Relaxed structures: P4/nmm BiOF(001) on I-4 Cu2ZnSnS4(100)

4 cells of BiOF(001) on 1 of Cu2ZnSnS4(100), with [110] along [010]; the film is strained by +2.3% and +2.1% in the plane and −2.0% along its normal. The learned potential PET-MAD placed the film on the substrate, for up to three pairs of terminations. DFT then relaxed up to 6 Å on each side of the interface, with the rest of the substrate held and the rest of the film rigid, and the same atoms of each slab alone.

The interface (24 Bi, 18 Cu, 24 F, 24 O, 36 S, 9 Sn and 9 Zn atoms), relaxed in r2SCAN+rVV10:
144
Lattice="5.3958 0 0 0 10.7689 0 0 0 56" pbc="T T F"
S 3.938 6.584 6.944
S 1.429 9.623 6.879
Sn 2.661 8.156 8.193
Zn 5.148 5.97 8.643
Cu 0.255 10.191 8.585
Cu 2.686 2.675 9.411
S 1.24 1.166 9.737
S 4.138 4.163 9.789
S 1.423 6.748 9.887
S 4.058 9.38 9.867
Cu 0.019 8.05 11.148
Cu 2.729 5.372 11.164
Zn 2.709 10.719 11.161
Sn 0.029 2.676 11.252
S 4.102 6.687 12.464
S 1.262 9.462 12.502
S 3.975 1.28 12.626
S 1.463 4.11 12.598
Cu 0 0 13.89
Cu 2.698 2.692 13.89
Zn 0 5.385 13.89
Sn 2.698 8.077 13.89
S 1.393 1.3 15.16
S 3.968 4.085 15.195
S 1.305 6.684 15.318
S 4.125 9.469 15.283
Zn 2.698 0 16.588
Sn 0 2.692 16.588
Cu 2.698 5.385 16.588
Cu 0 8.077 16.588
S 4.091 6.684 17.858
S 1.27 9.469 17.893
S 4.003 1.3 18.015
S 1.428 4.085 17.981
Cu 0 0 19.286
Cu 2.698 2.692 19.286
Zn 0 5.385 19.286
Sn 2.698 8.077 19.286
S 1.393 1.3 20.556
S 3.968 4.085 20.591
S 1.305 6.684 20.713
S 4.125 9.469 20.679
Zn 2.698 0 21.984
Sn 0 2.692 21.984
Cu 2.698 5.385 21.984
Cu 0 8.077 21.984
S 4.091 6.684 23.254
S 1.27 9.469 23.289
S 4.003 1.3 23.411
S 1.428 4.085 23.376
Cu 0 0 24.682
Cu 2.698 2.692 24.682
Zn 0 5.385 24.682
Sn 2.698 8.077 24.682
S 1.393 1.302 25.952
S 3.974 4.082 25.992
S 1.298 6.657 26.104
S 4.14 9.479 26.06
Zn 2.763 0.068 27.377
Sn 0.038 2.719 27.394
Cu 2.615 5.296 27.383
Cu 5.354 8.027 27.358
S 1.37 9.398 28.529
S 4.001 6.657 28.587
S 3.958 1.455 28.866
S 1.456 4.012 28.905
Cu 5.152 10.489 29.47
Zn 5.289 5.357 29.961
Sn 2.681 8.06 30.102
Cu 2.867 2.883 30.263
F 4.216 4.332 31.223
S 4.16 9.561 31.182
S 1.146 6.647 31.385
F 2.569 2.389 32.26
F 0.651 0.152 32.893
F 2.703 8.496 33.187
Bi 0.396 2.899 33.477
Bi 3.035 5.765 33.547
Bi 2.902 0.22 33.601
Bi 0.369 8.552 33.68
O 1.705 4.332 34.547
O 4.433 4.337 34.664
O 4.357 1.697 34.757
O 1.623 1.709 34.858
O 1.681 6.952 34.885
O 4.398 7.017 34.851
O 4.34 9.766 35.033
O 1.633 9.769 35.128
Bi 3.111 3.03 36.038
Bi 0.266 5.687 36.098
Bi 3.035 8.302 36.131
Bi 0.225 0.456 36.165
F 0.056 3.003 36.947
F 3.268 5.617 36.936
F 3.174 0.727 37.023
F 0.248 7.975 37.043
F 0.312 0.314 38.792
F 3.01 3.006 38.792
F 0.312 5.699 38.792
F 3.01 8.391 38.792
Bi 3.004 0.304 39.646
Bi 0.306 2.996 39.646
Bi 3.004 5.688 39.646
Bi 0.306 8.38 39.646
O 1.657 1.654 40.911
O 4.355 1.653 40.91
O 1.657 4.345 40.91
O 4.355 4.346 40.911
O 1.657 7.038 40.911
O 4.355 7.037 40.91
O 1.657 9.73 40.91
O 4.355 9.73 40.911
Bi 0.302 0.3 42.175
Bi 3 2.993 42.175
Bi 0.302 5.685 42.175
Bi 3 8.377 42.175
F 3.011 0.316 43.031
F 0.314 3.008 43.031
F 3.011 5.701 43.031
F 0.314 8.393 43.031
F 0.354 0.489 44.823
F 3.052 3.181 44.823
F 0.354 5.873 44.823
F 3.052 8.565 44.823
Bi 2.989 0.16 45.714
Bi 0.291 2.852 45.714
Bi 2.989 5.545 45.714
Bi 0.291 8.237 45.714
O 1.654 1.609 46.974
O 4.351 1.608 46.97
O 1.653 4.301 46.97
O 4.352 4.301 46.974
O 1.654 6.993 46.974
O 4.351 6.993 46.97
O 1.653 9.685 46.97
O 4.352 9.685 46.974
Bi 0.293 0.067 48.258
Bi 2.99 2.759 48.258
Bi 0.293 5.451 48.258
Bi 2.99 8.143 48.258
F 3.033 0.6 49.101
F 0.335 3.292 49.101
F 3.033 5.985 49.101
F 0.335 8.677 49.101

The strained slab of P4/nmm BiOF(001) alone (24 Bi, 24 F and 24 O atoms), relaxed in r2SCAN+rVV10:
72
Lattice="5.3958 0 0 0 10.7689 0 0 0 30.24" pbc="T T F"
F 5.374 0.602 6.94
F 3.314 2.688 6.939
F 0.616 5.989 6.939
F 2.675 8.075 6.94
Bi 3.114 0.415 7.78
Bi 0.175 2.878 7.78
Bi 2.873 5.8 7.779
Bi 0.417 8.263 7.78
O 1.646 1.647 9.042
O 4.357 4.307 9.024
O 1.659 4.371 9.024
O 4.343 7.031 9.041
O 1.631 9.692 9.025
O 4.329 9.755 9.025
O 4.343 1.646 9.127
O 1.645 7.031 9.128
Bi 0.379 0.204 10.318
Bi 2.909 3.091 10.318
Bi 0.212 5.589 10.317
Bi 3.078 8.475 10.319
F 2.823 0.078 11.2
F 0.473 3.212 11.199
F 3.169 5.465 11.199
F 0.122 8.597 11.198
F 0.301 0.307 13.013
F 2.999 2.999 13.013
F 0.301 5.691 13.013
F 2.999 8.384 13.013
Bi 2.993 0.296 13.867
Bi 0.295 2.989 13.867
Bi 2.993 5.681 13.867
Bi 0.295 8.373 13.867
O 1.646 1.646 15.132
O 4.344 1.646 15.131
O 1.646 4.338 15.131
O 4.344 4.338 15.132
O 1.646 7.031 15.132
O 4.344 7.03 15.131
O 1.646 9.722 15.131
O 4.344 9.723 15.132
Bi 0.291 0.293 16.396
Bi 2.989 2.985 16.396
Bi 0.291 5.677 16.396
Bi 2.989 8.37 16.396
F 3.001 0.309 17.251
F 0.303 3.001 17.251
F 3.001 5.693 17.251
F 0.303 8.386 17.251
F 0.343 0.481 19.044
F 3.041 3.173 19.044
F 0.343 5.865 19.044
F 3.041 8.558 19.044
Bi 2.978 0.153 19.935
Bi 0.28 2.845 19.935
Bi 2.978 5.537 19.935
Bi 0.28 8.229 19.935
O 1.643 1.601 21.195
O 4.34 1.601 21.191
O 1.642 4.293 21.191
O 4.341 4.294 21.195
O 1.643 6.986 21.195
O 4.34 6.985 21.191
O 1.642 9.678 21.191
O 4.341 9.678 21.195
Bi 0.281 0.059 22.479
Bi 2.979 2.751 22.479
Bi 0.281 5.444 22.479
Bi 2.979 8.136 22.479
F 3.022 0.593 23.322
F 0.324 3.285 23.322
F 3.022 5.977 23.322
F 0.324 8.669 23.322

The interface (24 Bi, 18 Cu, 24 F, 24 O, 36 S, 9 Sn and 9 Zn atoms), relaxed in r2SCAN+rVV10:
144
Lattice="5.3958 0 0 0 10.7689 0 0 0 56" pbc="T T F"
S 1.843 4.797 6.979
S 3.369 6.274 7.083
Sn 2.123 8.341 8.193
Zn 5.387 5.524 8.369
Cu 2.264 3.329 8.569
Cu 0.347 10.395 8.959
S 1.499 1.409 9.502
S 4.068 4.079 9.655
S 4.008 9.297 9.667
S 1.252 6.74 9.877
Cu 2.706 5.37 10.972
Zn 2.773 10.751 10.965
Sn 0.036 2.68 11.057
Cu 5.345 8.118 11.12
S 4.066 6.667 12.324
S 1.294 9.521 12.334
S 1.458 4.083 12.433
S 4.011 1.289 12.45
Cu 0 0 13.73
Cu 2.698 2.692 13.73
Zn 0 5.385 13.73
Sn 2.698 8.077 13.73
S 1.393 1.3 15
S 3.968 4.085 15.035
S 4.125 9.469 15.122
S 1.305 6.684 15.157
Zn 2.698 0 16.427
Sn 0 2.692 16.427
Cu 2.698 5.385 16.427
Cu 0 8.077 16.427
S 4.091 6.684 17.698
S 1.27 9.469 17.733
S 1.428 4.085 17.82
S 4.003 1.3 17.855
Cu 0 0 19.125
Cu 2.698 2.692 19.125
Zn 0 5.385 19.125
Sn 2.698 8.077 19.125
S 1.393 1.3 20.396
S 3.968 4.085 20.43
S 4.125 9.469 20.518
S 1.305 6.684 20.553
Zn 2.698 0 21.823
Sn 0 2.692 21.823
Cu 2.698 5.385 21.823
Cu 0 8.077 21.823
S 4.091 6.684 23.094
S 1.27 9.469 23.128
S 1.428 4.085 23.216
S 4.003 1.3 23.251
Cu 0 0 24.521
Cu 2.698 2.692 24.521
Zn 0 5.385 24.521
Sn 2.698 8.077 24.521
S 1.388 1.308 25.796
S 3.961 4.065 25.809
S 4.111 9.481 25.922
S 1.315 6.702 25.959
Zn 2.674 0.011 27.218
Sn 5.369 2.675 27.242
Cu 2.726 5.385 27.209
Cu 0.059 8.153 27.217
S 4.217 6.651 28.421
S 1.375 4.131 28.567
S 1.221 9.585 28.629
S 4.033 1.189 28.703
Cu 2.944 2.95 29.494
Sn 2.698 7.989 29.672
Zn 5.356 5.302 30.083
Cu 5.354 10.748 30.061
F 3.805 9.093 30.915
S 3.966 3.925 31.142
S 1.429 6.769 31.229
F 0.076 0.218 32.061
F 2.137 2.153 32.66
F 0.01 5.147 33.101
Bi 5.21 2.422 33.342
Bi 2.348 10.625 33.384
Bi 2.42 4.975 33.538
Bi 5.115 7.579 33.583
O 3.784 0.987 34.607
O 1.039 9.112 34.59
O 3.718 9.095 34.623
O 1.089 0.949 34.747
O 3.819 3.643 34.748
O 1.153 3.645 34.835
O 3.753 6.392 34.865
O 1.121 6.497 34.861
Bi 5.068 10.383 35.92
Bi 2.499 2.314 36.01
Bi 5.064 4.924 36.045
Bi 2.403 7.889 36.006
F 2.488 10.349 36.84
F 5.04 2.459 36.883
F 2.73 4.767 36.934
F 5.168 8.036 36.858
F 2.445 2.351 38.679
F 5.143 5.043 38.679
F 2.445 7.735 38.679
F 5.143 10.428 38.679
Bi 5.137 2.34 39.533
Bi 2.439 5.032 39.533
Bi 5.137 7.725 39.533
Bi 2.439 10.417 39.533
O 1.093 0.998 40.798
O 3.79 0.997 40.797
O 1.092 3.69 40.797
O 3.79 3.69 40.798
O 1.093 6.382 40.798
O 3.79 6.382 40.797
O 1.092 9.074 40.797
O 3.79 9.075 40.798
Bi 2.435 2.337 42.062
Bi 5.133 5.029 42.062
Bi 2.435 7.721 42.062
Bi 5.133 10.414 42.062
F 5.145 2.353 42.917
F 2.447 5.045 42.917
F 5.145 7.737 42.917
F 2.447 10.429 42.917
F 2.488 2.525 44.709
F 5.186 5.217 44.709
F 2.488 7.909 44.709
F 5.186 10.602 44.709
Bi 5.122 2.197 45.6
Bi 2.424 4.889 45.6
Bi 5.122 7.581 45.6
Bi 2.424 10.273 45.6
O 1.089 0.953 46.861
O 3.786 0.953 46.857
O 1.088 3.645 46.857
O 3.787 3.645 46.861
O 1.089 6.338 46.861
O 3.786 6.337 46.857
O 1.088 9.029 46.857
O 3.787 9.03 46.861
Bi 2.426 2.103 48.145
Bi 5.124 4.795 48.145
Bi 2.426 7.487 48.145
Bi 5.124 10.18 48.145
F 5.166 2.637 48.988
F 2.468 5.329 48.988
F 5.166 8.021 48.988
F 2.468 10.713 48.988
